Relaxed structures: IrAlO4

In IrAlO4, every Ir atom was replaced by Mo or Pt. Each began in the structure of IrAlO4, and the atoms and the lattice relaxed within its symmetry.

IrAlO4 (Cmmm), relaxed in WC (Quantum ESPRESSO):
{"group": "Cmmm", "cell": {"a": 6.22, "b": 6.289, "c": 3.02}, "sites": [["Al", "2a", 0, 0, 0], ["Ir", "2c", 0, 0.5, 0.5], ["O", "4h", 0.1899, 0, 0.5], ["O", "4i", 0, 0.3033, 0]]}

IrAlO4 (Cmmm), relaxed in rSCAN (VASP):
{"group": "Cmmm", "cell": {"a": 6.227, "b": 6.294, "c": 3.016}, "sites": [["Al", "2a", 0, 0, 0], ["Ir", "2c", 0, 0.5, 0.5], ["O", "4h", 0.1891, 0, 0.5], ["O", "4i", 0, 0.3005, 0]]}

IrAlO4 (Cmmm), relaxed in MS0 (VASP):
{"group": "Cmmm", "cell": {"a": 6.223, "b": 6.296, "c": 3.019}, "sites": [["Al", "2a", 0, 0, 0], ["Ir", "2c", 0, 0.5, 0.5], ["O", "4h", 0.1893, 0, 0.5], ["O", "4i", 0, 0.3024, 0]]}

MoAlO4 (Cmmm), relaxed in MS0 (VASP):
{"group": "Cmmm", "cell": {"a": 6.327, "b": 6.623, "c": 2.831}, "sites": [["Al", "2a", 0, 0, 0], ["Mo", "2c", 0, 0.5, 0.5], ["O", "4h", 0.1991, 0, 0.5], ["O", "4i", 0, 0.2861, 0]]}

PtAlO4 (Cmmm), relaxed in WC (Quantum ESPRESSO):
{"group": "Cmmm", "cell": {"a": 6.226, "b": 6.362, "c": 3.005}, "sites": [["Al", "2a", 0, 0, 0], ["O", "4h", 0.1867, 0, 0.5], ["O", "4i", 0, 0.301, 0], ["Pt", "2c", 0, 0.5, 0.5]]}

PtAlO4 (Cmmm), relaxed in rSCAN (VASP):
{"group": "Cmmm", "cell": {"a": 6.23, "b": 6.357, "c": 2.996}, "sites": [["Al", "2a", 0, 0, 0], ["O", "4h", 0.1861, 0, 0.5], ["O", "4i", 0, 0.2989, 0], ["Pt", "2c", 0, 0.5, 0.5]]}

PtAlO4 (Cmmm), relaxed in MS0 (VASP):
{"group": "Cmmm", "cell": {"a": 6.228, "b": 6.372, "c": 2.997}, "sites": [["Al", "2a", 0, 0, 0], ["O", "4h", 0.1864, 0, 0.5], ["O", "4i", 0, 0.3004, 0], ["Pt", "2c", 0, 0.5, 0.5]]}
